Relaxed structures from a DFT study of interstitial C near the interface of SiO2 on the polar faces of 4H-SiC

They can include metastable forms and reference structures, such as a clean host or a free molecule. Learned potentials proposed many of the starting structures, and made any amorphous part.

A periodic cell (C92H8O63Si120), relaxed in r2SCAN:
283
Lattice="11.0972 0 0 -0.4268 11.089 0 -0.8096 0.6209 25.9901" pbc="T T T"
C 4.063 4.636 0.511
C 4.932 1.635 0.635
C 3.171 7.624 0.634
C 7.958 1.039 0.733
C 0.967 5.298 0.724
C 6.159 6.863 0.699
C 8.282 9.018 0.714
C 10.851 0.106 0.76
C 1.885 2.38 0.751
C 10.011 3.046 0.779
C 7.03 3.887 0.775
C 9.177 6.06 0.817
C 0.182 8.285 0.802
C 5.302 9.811 0.778
C 2.317 10.557 0.75
Si 3.625 2.897 1.227
Si 2.751 5.851 1.167
Si 6.593 2.172 1.343
Si 5.738 5.129 1.294
Si 4.877 8.083 1.333
Si 1.894 8.816 1.34
Si 7.032 10.317 1.262
Si 1.459 0.658 1.371
Si 0.603 3.575 1.376
Si 8.734 4.311 1.388
Si -0.229 6.581 1.431
Si 7.852 7.316 1.357
Si 9.985 9.495 1.38
Si 4.033 11.041 1.351
Si 9.632 1.36 1.488
C 2.746 5.839 3.121
C 6.589 2.147 3.229
C 3.616 2.894 3.155
C 5.726 5.108 3.192
C 7.871 7.314 3.236
C 4.875 8.068 3.214
C 1.901 8.802 3.228
C 7.03 10.307 3.185
C 4.031 11.033 3.232
C 1.466 0.664 3.252
C 9.598 1.383 3.323
C 0.615 3.604 3.255
C 8.731 4.35 3.259
C -0.227 6.567 3.284
C 9.998 9.517 3.258
Si 3.181 1.175 3.848
Si 5.305 3.383 3.836
Si 2.336 4.121 3.814
Si 4.444 6.337 3.819
Si 1.492 7.068 3.845
Si 6.588 8.567 3.833
Si 6.167 0.424 3.853
Si 0.206 1.891 3.912
Si 8.294 2.627 3.883
Si 10.441 4.838 3.885
Si 7.434 5.589 3.852
Si 9.578 7.799 3.885
Si 3.603 9.303 3.858
Si 0.616 10.023 3.875
Si 8.722 10.746 3.891
C 6.164 0.412 5.745
C 5.307 3.376 5.737
C 2.337 4.12 5.726
C 7.436 5.59 5.742
C 4.448 6.338 5.723
C 1.488 7.068 5.741
C 6.584 8.56 5.731
C 3.179 1.168 5.751
C 0.195 1.892 5.786
C 8.291 2.626 5.763
C 10.437 4.844 5.763
C 9.579 7.801 5.766
C 3.602 9.299 5.753
C 0.617 10.025 5.768
C 8.718 10.75 5.772
Si 1.476 0.664 6.395
Si 9.572 1.391 6.379
Si 6.579 2.133 6.371
Si 3.607 2.888 6.379
Si 0.634 3.624 6.374
Si 8.721 4.356 6.368
Si 5.723 5.106 6.356
Si 2.757 5.838 6.375
Si -0.222 6.572 6.366
Si 7.858 7.322 6.358
Si 4.879 8.062 6.365
Si 1.902 8.792 6.382
Si 10.004 9.526 6.392
Si 7.009 10.273 6.388
Si 4.032 11.022 6.382
C 9.568 1.389 8.25
C 8.723 4.354 8.245
C 5.719 5.107 8.24
C -0.22 6.577 8.242
C 7.854 7.327 8.234
C 1.473 0.666 8.283
C 6.572 2.124 8.253
C 3.606 2.882 8.278
C 0.637 3.625 8.252
C 2.752 5.837 8.274
C 4.88 8.059 8.26
C 1.901 8.791 8.272
C 10.003 9.53 8.274
C 7.006 10.276 8.278
C 4.028 11.017 8.279
Si 10.032 3.104 8.845
Si 6.984 3.854 8.835
Si 9.155 6.111 8.825
Si 7.864 0.913 8.907
Si 4.874 1.648 8.934
Si 1.902 2.398 8.916
Si 4.026 4.604 8.914
Si 1.046 5.343 8.906
Si 6.156 6.827 8.887
Si 3.183 7.56 8.912
Si 0.191 8.296 8.894
Si 8.286 9.041 8.897
Si 5.301 9.779 8.916
Si 2.325 10.517 8.906
Si -0.673 11.262 8.896
C 10.042 3.094 10.705
C 6.974 3.844 10.687
C 9.153 6.117 10.674
C 7.863 0.917 10.815
C 1.898 2.407 10.822
C 4.029 4.605 10.823
C 1.044 5.341 10.816
C 6.156 6.824 10.786
C 3.187 7.559 10.819
C 0.185 8.29 10.784
C 8.28 9.04 10.79
C 5.3 9.777 10.821
C 2.32 10.516 10.792
C -0.681 11.269 10.783
C 4.869 1.646 10.864
Si 8.722 4.352 11.102
Si 1.461 0.668 11.387
Si 9.571 1.421 11.434
Si 6.594 2.158 11.449
Si 5.761 5.087 11.393
Si -0.266 6.558 11.398
Si 7.871 7.295 11.391
Si 1.891 8.79 11.41
Si 9.998 9.537 11.38
Si 7.007 10.276 11.44
Si 3.589 2.898 11.498
Si 0.597 3.623 11.451
Si 2.756 5.837 11.46
Si 4.893 8.055 11.467
Si 4.013 10.991 11.474
C 8.727 4.337 12.826
C 1.461 0.666 13.238
C 9.995 9.55 13.243
C 5.804 5.074 13.274
C -0.294 6.529 13.302
C 7.888 7.266 13.29
C 1.872 8.784 13.283
C 7.005 10.278 13.334
C 9.562 1.448 13.395
C 6.606 2.17 13.384
C 0.558 3.629 13.407
C 2.774 5.851 13.371
C 4.91 8.05 13.415
C 4.009 10.972 13.395
C 3.57 2.916 13.463
Si 7.624 5.432 13.804
Si 9.584 7.811 13.846
Si 0.597 10.024 13.839
Si 3.149 1.138 13.935
Si 0.198 1.871 13.939
Si 8.343 2.874 13.876
Si 10.184 4.788 13.855
Si 4.546 6.293 13.934
Si 1.412 7.066 13.904
Si 8.718 10.777 13.916
Si 6.152 0.427 13.976
Si 5.335 3.406 13.967
Si 6.654 8.525 13.976
Si 3.543 9.21 14.039
Si 2.238 4.191 14.07
C 8.71 4.397 15.151
H 1.26 7.144 15.353
O 9.536 7.954 15.477
O 0.628 10.159 15.486
O 6.018 0.453 15.597
O 2.922 0.998 15.561
O 0.361 1.64 15.581
O 5.499 3.614 15.599
O 4.794 6.16 15.564
O 6.992 8.575 15.61
O 8.734 10.532 15.55
O 2.008 4.486 15.697
O 3.314 8.935 15.661
Si 1.459 0.519 16.114
Si 8.496 9.025 16.132
H 8.69 4.434 16.237
Si 5.202 4.909 16.529
H 10.353 1.77 17.108
Si 2.421 5.13 17.147
O 2.437 6.759 17.14
Si 3.085 8.254 17.134
Si 6.181 0.745 17.166
O 7.376 1.815 17.355
O 3.912 4.573 17.439
O 6.318 5.271 17.637
O 8.801 8.991 17.697
O 4.838 1.407 17.825
O 4.549 8.175 17.8
O 9.922 1.462 17.917
O 6.084 10.398 17.862
C 1.622 0.653 17.975
O 2.146 9.191 18.087
O 1.454 1.839 18.213
Si 8.565 2.169 18.395
O 1.578 4.582 18.413
O 8.779 3.786 18.501
Si 5.62 9.041 18.629
O 9.046 6.508 18.676
Si 8.44 7.997 18.919
O 6.825 8.023 18.971
Si 5.983 4.983 19.239
Si 1.583 10.283 19.158
Si 4.696 2.193 19.253
O 5.755 3.386 19.377
Si 8.788 5.1 19.459
O 3.243 2.759 19.598
H 4.87 5.779 19.747
O 8.15 1.501 19.81
Si 1.966 3.725 19.754
O 0.129 9.935 19.763
O 4.966 9.495 20.022
O 7.316 5.277 20.11
O 0.626 3.014 20.337
O 9.029 8.618 20.28
O 5.079 1.079 20.353
O 2.609 10.513 20.406
O 9.883 4.895 20.618
Si 4.192 10.682 20.77
O 2.428 4.768 20.947
Si 10.068 9.701 20.872
Si 8.693 1.224 21.301
Si -0.47 3.651 21.348
O 9.268 11.037 21.299
O 9.545 2.532 21.747
O 1.032 6.788 21.803
Si 1.637 5.34 22.231
O -0.325 9.067 22.179
O 7.407 0.986 22.274
O 4.676 10.592 22.305
O 0.395 4.312 22.571
Si 0.145 7.677 22.819
Si 5.693 11.556 23.13
O 9.925 6.803 23.219
O 2.519 5.6 23.565
O 5.216 1.596 23.813
O 8.815 4.453 24.097
O 1.087 7.949 24.113
O 4.062 3.715 24.206
O 9.751 2.02 24.318
O 5.093 5.99 24.321
O 3.918 8.166 24.273
O 6.654 8.284 24.27
O 2.396 10.114 24.33
O 8.735 10.348 24.339
O 0.005 11.246 24.326
O 2.623 1.58 24.358
O 6.217 10.73 24.402
Si 9.565 5.87 24.479
Si 3.678 5.196 24.621
Si 4.068 2.219 24.739
Si 5.316 7.52 24.821
Si 2.43 8.562 24.78
Si 7.334 9.672 24.859
Si 1.504 11.317 24.898
Si 9.638 11.617 24.887
Si 8.79 3.117 25.044
O 7.429 2.154 25.326
O -0.115 5.665 25.287
O 8.514 6.754 25.356
H 0.994 3.012 25.645
H 6.254 4.499 25.67
H -0.649 8.863 25.697
H 4.456 10.439 25.676

A periodic cell (C92H8O63Si120, charge +2), relaxed in HSE06:
283
Lattice="11.0972 0 0 -0.4268 11.089 0 -0.8096 0.6209 25.9901" pbc="T T T"
C 4.066 4.625 0.519
C 4.94 1.625 0.645
C 3.177 7.621 0.648
C 7.966 1.04 0.737
C 0.971 5.296 0.732
C 6.159 6.856 0.716
C 8.277 9.023 0.715
C 10.854 0.105 0.781
C 1.889 2.374 0.77
C 10.014 3.048 0.8
C 7.036 3.884 0.791
C 9.181 6.059 0.831
C 0.185 8.282 0.818
C 5.31 9.809 0.792
C 2.321 10.553 0.769
Si 3.63 2.887 1.241
Si 2.754 5.846 1.18
Si 5.742 5.122 1.308
Si 4.882 8.08 1.349
Si 7.037 10.32 1.282
Si 1.463 0.655 1.392
Si 6.601 2.168 1.357
Si 0.61 3.573 1.393
Si 8.738 4.312 1.41
Si -0.224 6.578 1.45
Si 7.855 7.314 1.367
Si 1.897 8.812 1.357
Si 9.986 9.492 1.391
Si 4.038 11.035 1.367
Si 9.635 1.358 1.506
C 2.753 5.834 3.13
C 6.596 2.142 3.242
C 3.624 2.888 3.166
C 5.73 5.103 3.204
C 7.877 7.312 3.246
C 4.881 8.064 3.228
C 1.907 8.797 3.241
C 7.037 10.304 3.198
C 4.037 11.028 3.246
C 1.471 0.659 3.269
C 9.604 1.379 3.34
C 0.621 3.601 3.27
C 8.737 4.346 3.277
C -0.22 6.563 3.3
C 10.002 9.512 3.269
Si 5.312 3.377 3.843
Si 2.344 4.116 3.821
Si 4.449 6.332 3.825
Si 6.594 8.564 3.839
Si 6.173 0.42 3.861
Si 3.187 1.17 3.857
Si 0.213 1.887 3.922
Si 8.299 2.623 3.893
Si 10.448 4.835 3.896
Si 7.439 5.585 3.858
Si 1.5 7.063 3.853
Si 9.584 7.795 3.892
Si 3.608 9.299 3.867
Si 0.621 10.017 3.883
Si 8.728 10.742 3.901
C 5.314 3.37 5.744
C 2.346 4.115 5.734
C 7.443 5.585 5.749
C 4.455 6.333 5.729
C 6.591 8.555 5.738
C 6.171 0.406 5.755
C 3.186 1.163 5.761
C 0.203 1.887 5.797
C 8.298 2.62 5.773
C 10.446 4.84 5.775
C 1.497 7.064 5.75
C 9.587 7.797 5.775
C 3.608 9.294 5.762
C 0.624 10.02 5.778
C 8.726 10.744 5.782
Si 1.484 0.658 6.398
Si 9.581 1.385 6.378
Si 6.586 2.127 6.369
Si 3.614 2.883 6.379
Si 0.643 3.618 6.374
Si 8.73 4.35 6.365
Si 5.73 5.101 6.352
Si 2.765 5.833 6.376
Si -0.212 6.569 6.366
Si 7.866 7.316 6.354
Si 4.885 8.056 6.363
Si 1.909 8.788 6.385
Si 10.014 9.521 6.391
Si 7.016 10.267 6.387
Si 4.037 11.016 6.382
C 8.734 4.346 8.249
C 5.726 5.102 8.238
C -0.208 6.574 8.248
C 7.863 7.32 8.234
C 1.481 0.66 8.294
C 9.579 1.38 8.255
C 6.581 2.117 8.256
C 3.614 2.876 8.283
C 0.647 3.618 8.258
C 2.761 5.831 8.279
C 4.886 8.052 8.263
C 1.907 8.788 8.283
C 10.015 9.526 8.281
C 7.015 10.268 8.285
C 4.035 11.011 8.285
Si 10.043 3.095 8.836
Si 6.993 3.85 8.819
Si 9.167 6.103 8.81
Si 7.875 0.908 8.895
Si 4.882 1.642 8.923
Si 1.911 2.392 8.914
Si 4.035 4.599 8.905
Si 1.056 5.335 8.899
Si 6.164 6.819 8.873
Si 3.188 7.555 8.905
Si 0.199 8.293 8.896
Si 8.301 9.032 8.88
Si 5.306 9.772 8.904
Si 2.333 10.513 8.908
Si -0.662 11.256 8.895
C 10.054 3.081 10.707
C 6.986 3.841 10.673
C 9.169 6.106 10.662
C 7.876 0.908 10.815
C 1.908 2.399 10.829
C 4.039 4.599 10.819
C 1.054 5.329 10.815
C 6.166 6.816 10.779
C 3.189 7.556 10.819
C 0.191 8.29 10.803
C 8.302 9.026 10.779
C 5.306 9.768 10.819
C 2.328 10.515 10.808
C -0.669 11.265 10.799
C 4.879 1.641 10.859
Si 8.734 4.344 11.074
Si 1.471 0.667 11.397
Si 9.583 1.415 11.423
Si 6.604 2.162 11.413
Si 0.605 3.61 11.444
Si 5.771 5.078 11.375
Si 2.764 5.831 11.44
Si -0.252 6.546 11.38
Si 7.887 7.278 11.353
Si 4.897 8.041 11.442
Si 1.899 8.789 11.412
Si 10.006 9.539 11.379
Si 7.025 10.253 11.384
Si 3.601 2.894 11.482
Si 4.024 10.991 11.46
C 8.743 4.328 12.801
C 1.469 0.666 13.265
C 6.621 2.172 13.344
C 5.818 5.062 13.271
C -0.276 6.519 13.289
C 7.911 7.244 13.256
C 1.879 8.788 13.299
C 9.999 9.561 13.295
C 7.026 10.231 13.281
C 9.569 1.441 13.449
C 0.558 3.612 13.412
C 2.781 5.846 13.352
C 4.915 8.03 13.398
C 4.03 10.975 13.413
C 3.58 2.915 13.457
Si 10.192 4.781 13.835
Si 7.637 5.418 13.774
Si 9.601 7.792 13.796
Si 8.695 10.774 13.849
Si 6.201 0.416 13.86
Si 3.156 1.147 13.935
Si 8.346 2.883 13.853
Si 5.347 3.393 13.948
Si 4.547 6.27 13.912
Si 1.427 7.058 13.894
Si 6.661 8.47 13.906
Si 0.623 10.037 13.882
Si 0.221 1.866 13.992
Si 2.241 4.189 14.032
Si 3.564 9.204 14.019
C 8.711 4.398 15.122
H 1.278 7.127 15.348
O 9.589 7.959 15.435
O 6.388 0.405 15.486
O 0.636 10.2 15.535
O 2.924 1.044 15.571
O 5.507 3.567 15.606
O 4.772 6.108 15.553
O 6.998 8.439 15.562
O 3.356 8.955 15.647
O 0.401 1.637 15.666
O 1.984 4.495 15.656
O 8.44 10.53 15.727
Si 1.514 0.528 16.202
H 8.69 4.435 16.208
Si 8.465 8.826 16.15
Si 5.157 4.862 16.513
Si 7.091 11.275 16.572
Si 2.406 5.141 17.082
O 2.575 6.746 17.111
Si 3.15 8.264 17.106
O 7.886 1.607 17.2
H -0.461 1.933 17.234
O 4.683 0.67 17.295
O 3.852 4.469 17.404
O 6.212 5.255 17.675
O 8.856 8.82 17.682
O 6.585 10.22 17.654
O 4.63 8.31 17.768
O 1.289 11.478 17.801
C 4.639 1.599 17.897
O 10.301 1.73 18.119
O 2.122 9.07 18.063
O 1.466 4.662 18.314
Si 8.8 2.169 18.449
Si 5.783 9.105 18.54
O 8.644 3.775 18.603
O 9.02 6.435 18.747
Si 1.535 10.303 18.925
Si 8.483 7.938 18.985
O 6.859 8.023 19.064
Si 5.821 5.297 19.275
O 2.797 2.682 19.472
Si 4.359 2.571 19.58
Si 8.649 5.085 19.567
H 4.81 6.281 19.631
O 5.273 3.812 19.697
Si 1.706 3.876 19.709
O 5.139 9.927 19.745
O 0.156 10.042 19.702
O 8.237 1.423 19.761
O 7.168 5.379 20.141
O 2.648 10.674 20.072
O 0.364 3.177 20.218
O 9.133 8.611 20.268
O 4.936 1.333 20.361
Si 4.163 10.836 20.622
O 9.63 4.901 20.816
O 2.35 4.768 20.903
Si -0.941 9.716 20.855
Si 8.687 1.153 21.301
O 9.292 10.999 21.306
Si -0.613 3.67 21.423
O 9.491 2.471 21.784
O 1.007 6.741 21.816
O -0.215 9.063 22.129
O 4.598 10.643 22.147
O 7.344 0.917 22.174
Si 1.609 5.308 22.257
O 0.379 4.26 22.568
Si 0.169 7.676 22.838
Si 5.643 11.514 23.076
O 9.938 6.837 23.258
O 2.534 5.522 23.547
O 5.187 1.551 23.781
O 8.845 4.454 24.112
O 1.136 7.933 24.103
O 4.11 3.695 24.217
O 9.757 2.025 24.343
O 5.081 5.99 24.325
O 3.937 8.18 24.286
O 6.671 8.252 24.294
O 2.393 10.12 24.345
O 6.172 10.654 24.305
O 0 11.243 24.348
O 2.621 1.58 24.372
O 8.709 10.378 24.351
Si 9.572 5.88 24.509
Si 3.692 5.168 24.638
Si 4.075 2.199 24.752
Si 5.321 7.511 24.843
Si 2.452 8.571 24.801
Si 7.322 9.666 24.858
Si 1.5 11.319 24.92
Si 9.636 11.623 24.915
Si 8.796 3.119 25.071
O 7.438 2.144 25.346
O -0.11 5.679 25.31
O 8.515 6.738 25.386
H 0.997 3.001 25.666
H 6.262 4.498 25.687
H -0.644 8.859 25.714
H 4.467 10.436 25.691

A periodic cell (C92H8O63Si120, charge +2), relaxed in HSE06:
283
Lattice="11.0972 0 0 -0.4268 11.089 0 -0.8096 0.6209 25.9901" pbc="T T T"
C 4.046 4.636 0.518
C 3.162 7.628 0.642
C 7.959 1.042 0.737
C 4.919 1.644 0.658
C 0.958 5.303 0.731
C 6.144 6.86 0.704
C 8.257 9.033 0.69
C 10.842 0.114 0.773
C 1.88 2.382 0.772
C 10.007 3.054 0.8
C 7.027 3.89 0.781
C 9.168 6.066 0.835
C 0.173 8.289 0.814
C 5.301 9.82 0.787
C 2.31 10.559 0.769
Si 3.617 2.901 1.249
Si 2.742 5.854 1.18
Si 6.593 2.175 1.349
Si 5.73 5.128 1.295
Si 4.872 8.087 1.338
Si 7.029 10.326 1.281
Si 1.453 0.661 1.387
Si 0.602 3.58 1.393
Si 8.729 4.317 1.407
Si -0.235 6.585 1.447
Si 7.842 7.324 1.353
Si 1.887 8.819 1.353
Si 9.971 9.499 1.375
Si 4.028 11.044 1.364
Si 9.628 1.364 1.506
C 2.755 5.84 3.129
C 6.601 2.146 3.237
C 3.625 2.896 3.171
C 5.734 5.107 3.197
C 7.878 7.319 3.237
C 4.884 8.069 3.221
C 1.91 8.802 3.239
C 7.041 10.308 3.197
C 4.041 11.033 3.243
C 1.474 0.664 3.266
C 9.609 1.384 3.34
C 0.625 3.606 3.27
C 8.74 4.35 3.276
C -0.217 6.568 3.298
C 10.002 9.517 3.259
Si 5.319 3.383 3.839
Si 2.349 4.123 3.821
Si 4.456 6.337 3.818
Si 1.504 7.068 3.85
Si 6.599 8.568 3.834
Si 6.179 0.425 3.857
Si 3.192 1.174 3.854
Si 0.219 1.891 3.919
Si 8.306 2.627 3.891
Si 10.452 4.839 3.892
Si 7.444 5.591 3.851
Si 9.587 7.801 3.885
Si 3.614 9.303 3.861
Si 0.624 10.021 3.875
Si 8.734 10.746 3.897
C 5.334 3.373 5.742
C 2.363 4.118 5.734
C 7.461 5.588 5.745
C 4.473 6.335 5.725
C 1.514 7.065 5.747
C 6.609 8.559 5.735
C 6.19 0.409 5.752
C 3.204 1.165 5.759
C 0.221 1.889 5.796
C 8.317 2.622 5.773
C 10.462 4.841 5.772
C 9.604 7.8 5.77
C 3.627 9.296 5.758
C 0.641 10.021 5.772
C 8.745 10.746 5.779
Si 5.751 5.104 6.348
Si 1.503 0.659 6.391
Si 9.602 1.386 6.376
Si 6.607 2.129 6.366
Si 3.635 2.885 6.373
Si 0.662 3.621 6.37
Si 8.749 4.353 6.363
Si 2.785 5.836 6.371
Si -0.195 6.571 6.36
Si 7.885 7.319 6.352
Si 4.906 8.058 6.358
Si 1.929 8.79 6.376
Si 10.033 9.524 6.388
Si 7.038 10.27 6.385
Si 4.059 11.018 6.376
C 8.764 4.347 8.247
C 5.759 5.103 8.239
C -0.179 6.572 8.241
C 7.895 7.321 8.232
C 1.514 0.659 8.29
C 9.613 1.379 8.256
C 6.616 2.117 8.256
C 3.647 2.876 8.281
C 0.677 3.618 8.254
C 2.792 5.832 8.275
C 4.92 8.052 8.26
C 1.941 8.787 8.275
C 10.048 9.526 8.279
C 7.051 10.27 8.284
C 4.069 11.01 8.281
Si 10.073 3.095 8.835
Si 7.027 3.85 8.821
Si 9.197 6.104 8.81
Si 7.912 0.909 8.9
Si 4.92 1.641 8.915
Si 1.943 2.391 8.902
Si 4.07 4.6 8.898
Si 1.086 5.337 8.893
Si 6.199 6.821 8.875
Si 3.224 7.555 8.899
Si 0.234 8.289 8.886
Si 8.337 9.032 8.883
Si 5.347 9.77 8.898
Si 2.368 10.51 8.894
Si -0.627 11.255 8.896
C 10.096 3.078 10.702
C 7.027 3.84 10.678
C 9.206 6.105 10.664
C 7.929 0.911 10.82
C 1.952 2.396 10.822
C 4.085 4.6 10.819
C 1.095 5.329 10.808
C 6.21 6.817 10.781
C 3.238 7.553 10.813
C 0.243 8.28 10.784
C 8.354 9.025 10.781
C 5.365 9.763 10.812
C 2.379 10.508 10.798
C -0.616 11.259 10.808
C 4.928 1.635 10.86
Si 8.777 4.341 11.079
Si 1.528 0.66 11.375
Si 9.639 1.414 11.444
Si 6.659 2.161 11.424
Si 3.649 2.893 11.445
Si 0.643 3.612 11.429
Si 5.82 5.082 11.379
Si 2.804 5.83 11.433
Si -0.216 6.546 11.377
Si 7.932 7.283 11.37
Si 4.946 8.042 11.445
Si 1.945 8.779 11.398
Si 10.067 9.52 11.384
Si 7.087 10.256 11.398
Si 4.085 10.972 11.426
C 8.786 4.32 12.807
C 1.559 0.66 13.29
C 5.866 5.068 13.275
C 2.83 5.84 13.345
C -0.239 6.513 13.283
C 7.955 7.251 13.272
C 1.936 8.778 13.284
C 10.087 9.537 13.266
C 7.105 10.243 13.276
C 9.655 1.432 13.447
C 6.678 2.172 13.367
C 0.611 3.614 13.385
C 4.968 8.036 13.399
C 4.107 10.945 13.407
C 3.634 2.912 13.47
Si 3.274 1.133 13.73
Si 10.239 4.781 13.828
Si 7.693 5.423 13.784
Si 9.647 7.79 13.846
Si 6.296 0.402 13.87
Si 8.422 2.867 13.871
Si 4.595 6.282 13.908
Si 1.462 7.05 13.868
Si 6.718 8.503 13.934
Si 0.683 10.015 13.867
Si 8.798 10.746 13.923
Si 0.297 1.881 13.978
Si 5.41 3.409 13.954
Si 2.271 4.194 14.022
Si 3.603 9.164 14.035
C 8.77 4.395 15.128
H 1.295 7.137 15.311
O 4.781 6.153 15.547
O 9.58 7.905 15.483
O 0.778 10.227 15.528
O 8.807 10.457 15.548
O 5.961 11.45 15.489
O 0.636 1.716 15.643
O 5.454 3.601 15.61
O 1.993 4.447 15.641
O 7.02 8.542 15.57
O 3.344 8.903 15.668
O 3.223 0.848 15.941
Si 8.515 8.958 16.118
H 8.76 4.444 16.214
Si 1.458 0.506 16.319
Si 5.137 4.915 16.523
C 4.132 1.19 16.848
Si 6.015 0.581 16.999
Si 2.324 5.107 17.088
O 2.28 6.721 17.095
Si 2.972 8.189 17.102
H 10.133 2.21 17.268
O 9.332 1.695 17.369
O 3.821 4.61 17.417
O 6.764 1.832 17.657
O 3.736 2.022 17.677
O 6.176 5.252 17.705
O 8.701 8.924 17.699
O 5.705 10.305 17.806
O 4.377 8.025 17.867
O 1.058 11.483 17.907
O 2.001 9.125 18.012
O 1.456 4.481 18.298
Si 8.195 2.215 18.383
O 8.431 3.794 18.641
Si 5.398 8.957 18.672
O 8.791 6.474 18.767
Si 8.291 8.002 18.958
O 6.678 8.072 19.016
Si 1.349 10.245 18.984
Si 4.215 2.364 19.325
Si 5.668 5.113 19.279
O 5.226 3.551 19.501
Si 8.454 5.117 19.592
H 4.598 6.017 19.673
O -0.057 9.936 19.667
O 4.871 0.996 19.785
O 8.141 1.393 19.756
O 2.731 2.605 19.81
Si 1.654 3.816 19.771
O 4.73 9.451 20.041
O 0.24 3.179 20.184
O 6.97 5.306 20.207
O 2.39 10.617 20.174
O 8.894 8.631 20.3
Si 3.96 10.742 20.59
O 9.511 4.942 20.781
O 2.231 4.839 20.881
Si 9.966 9.694 20.866
Si 8.596 1.191 21.289
O 9.193 11.03 21.322
Si -0.727 3.713 21.385
O 9.379 2.518 21.77
O 0.946 6.806 21.82
O -0.366 9.075 22.134
O 4.408 10.921 22.109
O 7.253 0.984 22.167
Si 1.518 5.356 22.247
O 0.274 4.312 22.525
Si 0.096 7.716 22.847
Si 5.561 11.585 23.064
O 9.891 6.843 23.269
O 2.451 5.549 23.544
O 5.212 1.613 23.889
O 8.82 4.456 24.118
O 1.077 7.992 24.101
O 4.014 3.712 24.205
O 6.097 10.607 24.205
O 9.779 2.045 24.333
O 5.03 5.989 24.313
O 3.904 8.178 24.273
O 6.65 8.24 24.289
O 2.393 10.133 24.347
O 8.655 10.418 24.334
O 2.595 1.583 24.378
O -0.02 11.218 24.353
Si 9.549 5.879 24.514
Si 3.626 5.19 24.621
Si 4.029 2.231 24.775
Si 5.292 7.508 24.827
Si 2.423 8.581 24.791
Si 7.271 9.682 24.821
Si 1.481 11.318 24.919
Si 9.617 11.633 24.902
Si 8.802 3.118 25.069
O 7.468 2.114 25.349
O -0.125 5.685 25.309
O 8.497 6.738 25.393
H 0.993 3.011 25.668
H 6.257 4.504 25.676
H -0.648 8.862 25.71
H 4.465 10.451 25.685
